Relaxed structures from a DFT study of the reaction H(g) + Cl* → HCl(g) (abstraction by a radical) at a surface Ge atom next to Ge on Cl-covered Si(001)-2×1

They can include metastable forms and reference structures, such as a clean host or a free molecule. Learned potentials proposed many of the starting structures, and made any amorphous part.

A slab (Cl16Ge2H32Si110), relaxed in r2SCAN+rVV10 with the first 64 atoms held:
160
Lattice="15.3748 0 0 0 15.3748 0 0 0 27.5" pbc="T T F"
H 1.922 0.789 6
H 5.766 0.789 6
H 9.609 0.789 6
H 13.453 0.789 6
H 1.922 3.055 6
H 5.766 3.055 6
H 9.609 3.055 6
H 13.453 3.055 6
H 1.922 4.633 6
H 5.766 4.633 6
H 9.609 4.633 6
H 13.453 4.633 6
H 1.922 6.899 6
H 5.766 6.899 6
H 9.609 6.899 6
H 13.453 6.899 6
H 1.922 8.476 6
H 5.766 8.476 6
H 9.609 8.476 6
H 13.453 8.476 6
H 1.922 10.742 6
H 5.766 10.742 6
H 9.609 10.742 6
H 13.453 10.742 6
H 1.922 12.32 6
H 5.766 12.32 6
H 9.609 12.32 6
H 13.453 12.32 6
H 1.922 14.586 6
H 5.766 14.586 6
H 9.609 14.586 6
H 13.453 14.586 6
Si 1.922 1.922 6.968
Si 5.766 1.922 6.968
Si 9.609 1.922 6.968
Si 13.453 1.922 6.968
Si 1.922 5.766 6.968
Si 5.766 5.766 6.968
Si 9.609 5.766 6.968
Si 13.453 5.766 6.968
Si 1.922 9.609 6.968
Si 5.766 9.609 6.968
Si 9.609 9.609 6.968
Si 13.453 9.609 6.968
Si 1.922 13.453 6.968
Si 5.766 13.453 6.968
Si 9.609 13.453 6.968
Si 13.453 13.453 6.968
Si 0 1.922 8.327
Si 3.844 1.922 8.327
Si 7.687 1.922 8.327
Si 11.531 1.922 8.327
Si 0 5.766 8.327
Si 3.844 5.766 8.327
Si 7.687 5.766 8.327
Si 11.531 5.766 8.327
Si 0 9.609 8.327
Si 3.844 9.609 8.327
Si 7.687 9.609 8.327
Si 11.531 9.609 8.327
Si 0 13.453 8.327
Si 3.844 13.453 8.327
Si 7.687 13.453 8.327
Si 11.531 13.453 8.327
Si 3.874 0 9.684
Si 7.656 0 9.684
Si 11.562 0 9.684
Si 15.345 0 9.684
Si 3.872 3.843 9.682
Si 7.657 3.843 9.684
Si 11.562 3.843 9.684
Si 15.346 3.843 9.682
Si 3.875 7.687 9.686
Si 7.66 7.687 9.688
Si 11.559 7.687 9.688
Si 15.343 7.687 9.686
Si 3.872 11.532 9.682
Si 7.657 11.531 9.684
Si 11.562 11.531 9.684
Si 15.346 11.532 9.682
Si 1.922 0 10.964
Si 9.609 0 10.962
Si 1.922 3.844 10.964
Si 9.609 3.843 10.965
Si 1.922 7.688 10.965
Si 9.609 7.687 10.977
Si 1.922 11.532 10.964
Si 9.609 11.531 10.965
Si 5.764 0 11.118
Si 13.454 0 11.118
Si 5.763 3.84 11.114
Si 13.456 3.84 11.114
Si 5.768 7.687 11.122
Si 13.45 7.687 11.122
Si 5.763 11.535 11.114
Si 13.456 11.535 11.114
Si 1.922 1.922 12.286
Si 9.609 1.921 12.286
Si 1.922 5.765 12.287
Si 9.609 5.759 12.297
Si 1.922 9.61 12.287
Si 9.609 9.615 12.297
Si 1.922 13.453 12.287
Si 9.609 13.454 12.286
Si 5.764 1.921 12.516
Si 13.454 1.921 12.516
Si 5.759 5.758 12.512
Si 13.46 5.758 12.512
Si 5.758 9.617 12.512
Si 13.46 9.617 12.512
Si 5.764 13.454 12.516
Si 13.454 13.454 12.516
Si 0.093 1.921 13.768
Si 3.75 1.922 13.768
Si 7.779 1.915 13.765
Si 11.439 1.915 13.766
Si 7.767 5.722 13.764
Si 11.451 5.722 13.764
Si 0.094 5.764 13.769
Si 3.749 5.764 13.769
Si 0.094 9.61 13.769
Si 3.749 9.611 13.769
Si 7.767 9.652 13.764
Si 11.451 9.653 13.764
Si 0.093 13.453 13.768
Si 3.75 13.453 13.769
Si 7.779 13.46 13.765
Si 11.439 13.46 13.765
Si 0.712 0 14.982
Si 3.131 0 14.982
Si 8.4 0 14.98
Si 10.818 0 14.98
Si 0.712 3.842 14.983
Si 3.131 3.843 14.983
Si 8.399 3.822 14.992
Si 10.819 3.822 14.992
Si 0.712 7.687 14.981
Si 3.131 7.687 14.981
Ge 8.357 7.687 15
Ge 10.861 7.687 15
Si 0.712 11.532 14.983
Si 3.131 11.532 14.983
Si 8.399 11.553 14.992
Si 10.819 11.553 14.992
Cl 0.008 0 16.916
Cl 3.835 0.002 16.916
Cl 7.695 -0.001 16.914
Cl 11.524 0 16.913
Cl 0.006 3.842 16.916
Cl 3.836 3.843 16.917
Cl 7.693 3.829 16.923
Cl 11.524 3.83 16.923
Cl 0.02 7.687 16.917
Cl 3.823 7.688 16.917
Cl 0.007 11.531 16.916
Cl 3.835 11.532 16.917
Cl 7.693 11.545 16.923
Cl 11.525 11.546 16.922
Cl 7.609 7.686 17.026
Cl 11.607 7.688 17.026

A slab (Cl16Ge2H33Si110, net moment 1 μB), relaxed in r2SCAN+rVV10 with the first 64 atoms held:
161
Lattice="15.3748 0 0 0 15.3748 0 0 0 27.5" pbc="T T F"
H 1.922 0.789 6
H 5.766 0.789 6
H 9.609 0.789 6
H 13.453 0.789 6
H 1.922 3.055 6
H 5.766 3.055 6
H 9.609 3.055 6
H 13.453 3.055 6
H 1.922 4.633 6
H 5.766 4.633 6
H 9.609 4.633 6
H 13.453 4.633 6
H 1.922 6.899 6
H 5.766 6.899 6
H 9.609 6.899 6
H 13.453 6.899 6
H 1.922 8.476 6
H 5.766 8.476 6
H 9.609 8.476 6
H 13.453 8.476 6
H 1.922 10.742 6
H 5.766 10.742 6
H 9.609 10.742 6
H 13.453 10.742 6
H 1.922 12.32 6
H 5.766 12.32 6
H 9.609 12.32 6
H 13.453 12.32 6
H 1.922 14.586 6
H 5.766 14.586 6
H 9.609 14.586 6
H 13.453 14.586 6
Si 1.922 1.922 6.968
Si 5.766 1.922 6.968
Si 9.609 1.922 6.968
Si 13.453 1.922 6.968
Si 1.922 5.766 6.968
Si 5.766 5.766 6.968
Si 9.609 5.766 6.968
Si 13.453 5.766 6.968
Si 1.922 9.609 6.968
Si 5.766 9.609 6.968
Si 9.609 9.609 6.968
Si 13.453 9.609 6.968
Si 1.922 13.453 6.968
Si 5.766 13.453 6.968
Si 9.609 13.453 6.968
Si 13.453 13.453 6.968
Si 0 1.922 8.327
Si 3.844 1.922 8.327
Si 7.687 1.922 8.327
Si 11.531 1.922 8.327
Si 0 5.766 8.327
Si 3.844 5.766 8.327
Si 7.687 5.766 8.327
Si 11.531 5.766 8.327
Si 0 9.609 8.327
Si 3.844 9.609 8.327
Si 7.687 9.609 8.327
Si 11.531 9.609 8.327
Si 0 13.453 8.327
Si 3.844 13.453 8.327
Si 7.687 13.453 8.327
Si 11.531 13.453 8.327
Si 3.873 0 9.683
Si 7.656 0 9.684
Si 11.562 0 9.683
Si 15.344 0 9.684
Si 3.872 3.843 9.682
Si 7.657 3.844 9.684
Si 11.562 3.844 9.684
Si 15.346 3.843 9.682
Si 3.875 7.687 9.686
Si 7.66 7.687 9.688
Si 11.559 7.687 9.688
Si 15.343 7.688 9.686
Si 3.872 11.532 9.682
Si 7.657 11.531 9.684
Si 11.562 11.531 9.684
Si 15.346 11.532 9.682
Si 1.922 0 10.964
Si 9.61 0 10.962
Si 1.922 3.844 10.965
Si 9.609 3.843 10.965
Si 1.922 7.688 10.965
Si 9.609 7.687 10.977
Si 1.922 11.532 10.965
Si 9.609 11.531 10.965
Si 5.764 0 11.118
Si 13.453 0 11.118
Si 5.762 3.84 11.114
Si 13.456 3.839 11.114
Si 5.768 7.687 11.122
Si 13.45 7.687 11.122
Si 5.763 11.535 11.115
Si 13.456 11.535 11.115
Si 1.922 1.922 12.286
Si 9.609 1.92 12.286
Si 1.922 5.766 12.287
Si 9.609 5.76 12.298
Si 1.922 9.61 12.287
Si 9.609 9.615 12.297
Si 1.922 13.454 12.287
Si 9.609 13.454 12.285
Si 5.763 1.921 12.516
Si 13.454 1.92 12.515
Si 5.758 5.758 12.512
Si 13.459 5.758 12.511
Si 5.758 9.616 12.512
Si 13.46 9.616 12.512
Si 5.764 13.454 12.515
Si 13.454 13.454 12.516
Si 0.093 1.921 13.767
Si 3.75 1.921 13.768
Si 7.779 1.914 13.764
Si 11.439 1.915 13.765
Si 7.767 5.722 13.765
Si 11.451 5.722 13.764
Si 0.094 5.764 13.769
Si 3.749 5.764 13.77
Si 0.094 9.609 13.769
Si 3.749 9.61 13.77
Si 7.767 9.652 13.764
Si 11.451 9.652 13.765
Si 0.093 13.453 13.768
Si 3.751 13.453 13.769
Si 7.78 13.46 13.764
Si 11.439 13.46 13.766
Si 0.712 0 14.982
Si 3.131 0 14.982
Si 8.4 0 14.98
Si 10.818 0 14.98
Si 0.71 3.842 14.982
Si 3.13 3.842 14.983
Si 8.399 3.821 14.992
Si 10.819 3.821 14.992
Si 0.713 7.687 14.982
Si 3.131 7.687 14.983
Ge 8.356 7.687 15.002
Ge 10.861 7.687 15.001
Si 0.711 11.531 14.983
Si 3.131 11.532 14.983
Si 8.399 11.553 14.991
Si 10.818 11.553 14.993
Cl 0.008 0 16.916
Cl 3.835 0 16.916
Cl 11.523 0.001 16.913
Cl 0.004 3.843 16.915
Cl 3.832 3.842 16.917
Cl 7.693 3.824 16.922
Cl 11.523 3.829 16.923
Cl 0.022 7.687 16.918
Cl 3.823 7.688 16.919
Cl 0.006 11.531 16.916
Cl 3.835 11.534 16.917
Cl 7.692 11.549 16.92
Cl 11.522 11.546 16.923
Cl 7.693 15.373 16.912
Cl 7.607 7.686 17.027
Cl 11.611 7.687 17.026
H 5.76 7.637 21.195

A slab (Cl15Ge2H32Si110, net moment 1 μB), relaxed in r2SCAN+rVV10 with the first 64 atoms held:
159
Lattice="15.3748 0 0 0 15.3748 0 0 0 27.5" pbc="T T F"
H 1.922 0.789 6
H 5.766 0.789 6
H 9.609 0.789 6
H 13.453 0.789 6
H 1.922 3.055 6
H 5.766 3.055 6
H 9.609 3.055 6
H 13.453 3.055 6
H 1.922 4.633 6
H 5.766 4.633 6
H 9.609 4.633 6
H 13.453 4.633 6
H 1.922 6.899 6
H 5.766 6.899 6
H 9.609 6.899 6
H 13.453 6.899 6
H 1.922 8.476 6
H 5.766 8.476 6
H 9.609 8.476 6
H 13.453 8.476 6
H 1.922 10.742 6
H 5.766 10.742 6
H 9.609 10.742 6
H 13.453 10.742 6
H 1.922 12.32 6
H 5.766 12.32 6
H 9.609 12.32 6
H 13.453 12.32 6
H 1.922 14.586 6
H 5.766 14.586 6
H 9.609 14.586 6
H 13.453 14.586 6
Si 1.922 1.922 6.968
Si 5.766 1.922 6.968
Si 9.609 1.922 6.968
Si 13.453 1.922 6.968
Si 1.922 5.766 6.968
Si 5.766 5.766 6.968
Si 9.609 5.766 6.968
Si 13.453 5.766 6.968
Si 1.922 9.609 6.968
Si 5.766 9.609 6.968
Si 9.609 9.609 6.968
Si 13.453 9.609 6.968
Si 1.922 13.453 6.968
Si 5.766 13.453 6.968
Si 9.609 13.453 6.968
Si 13.453 13.453 6.968
Si 0 1.922 8.327
Si 3.844 1.922 8.327
Si 7.687 1.922 8.327
Si 11.531 1.922 8.327
Si 0 5.766 8.327
Si 3.844 5.766 8.327
Si 7.687 5.766 8.327
Si 11.531 5.766 8.327
Si 0 9.609 8.327
Si 3.844 9.609 8.327
Si 7.687 9.609 8.327
Si 11.531 9.609 8.327
Si 0 13.453 8.327
Si 3.844 13.453 8.327
Si 7.687 13.453 8.327
Si 11.531 13.453 8.327
Si 3.874 0 9.684
Si 7.656 0 9.684
Si 11.561 0 9.684
Si 15.344 0 9.684
Si 3.873 3.843 9.682
Si 7.659 3.843 9.683
Si 11.562 3.844 9.685
Si 15.345 3.843 9.682
Si 3.875 7.687 9.684
Si 7.66 7.687 9.687
Si 11.559 7.687 9.687
Si 15.342 7.687 9.686
Si 3.873 11.532 9.682
Si 7.659 11.532 9.683
Si 11.562 11.531 9.685
Si 15.345 11.532 9.682
Si 1.921 0 10.964
Si 9.607 0 10.964
Si 1.921 3.843 10.963
Si 9.609 3.844 10.967
Si 1.921 7.687 10.963
Si 9.61 7.687 10.976
Si 1.921 11.532 10.963
Si 9.609 11.531 10.967
Si 5.765 0 11.118
Si 13.453 0 11.118
Si 5.765 3.839 11.113
Si 13.456 3.841 11.117
Si 5.767 7.687 11.119
Si 13.45 7.687 11.123
Si 5.765 11.536 11.113
Si 13.456 11.533 11.117
Si 1.921 1.922 12.286
Si 9.607 1.921 12.288
Si 1.92 5.765 12.285
Si 9.61 5.765 12.298
Si 1.92 9.61 12.285
Si 9.61 9.61 12.298
Si 1.921 13.453 12.286
Si 9.607 13.454 12.288
Si 5.765 1.92 12.516
Si 13.453 1.921 12.516
Si 5.765 5.759 12.508
Si 13.46 5.761 12.516
Si 5.765 9.616 12.508
Si 13.46 9.614 12.516
Si 5.765 13.454 12.516
Si 13.453 13.454 12.516
Si 0.092 1.922 13.768
Si 3.75 1.921 13.766
Si 7.777 1.916 13.77
Si 11.437 1.915 13.766
Si 7.768 5.747 13.767
Si 11.449 5.725 13.766
Si 0.097 5.768 13.773
Si 3.753 5.761 13.758
Si 0.097 9.607 13.773
Si 3.753 9.614 13.758
Si 7.768 9.627 13.767
Si 11.449 9.65 13.766
Si 0.093 13.453 13.768
Si 3.75 13.454 13.766
Si 7.777 13.459 13.77
Si 11.437 13.46 13.766
Si 0.712 0 14.981
Si 3.131 0 14.98
Si 8.4 0 14.983
Si 10.818 0 14.981
Si 0.713 3.843 14.982
Si 3.132 3.844 14.979
Si 8.394 3.835 14.98
Si 10.814 3.824 14.989
Si 0.73 7.687 14.989
Si 3.15 7.687 14.967
Ge 10.84 7.687 15.002
Si 0.713 11.532 14.982
Si 3.132 11.531 14.979
Si 8.394 11.539 14.98
Si 10.815 11.551 14.989
Ge 8.332 7.687 15.059
Cl 0.01 -0.001 16.916
Cl 3.836 0 16.915
Cl 7.698 -0.001 16.919
Cl 11.525 0.001 16.914
Cl 0.009 3.841 16.916
Cl 3.835 3.845 16.914
Cl 11.514 3.829 16.922
Cl 7.691 3.877 16.917
Cl 0.065 7.687 16.934
Cl 3.903 7.688 16.887
Cl 0.009 11.532 16.916
Cl 3.836 11.53 16.914
Cl 7.691 11.496 16.917
Cl 11.515 11.547 16.923
Cl 11.677 7.688 17.001
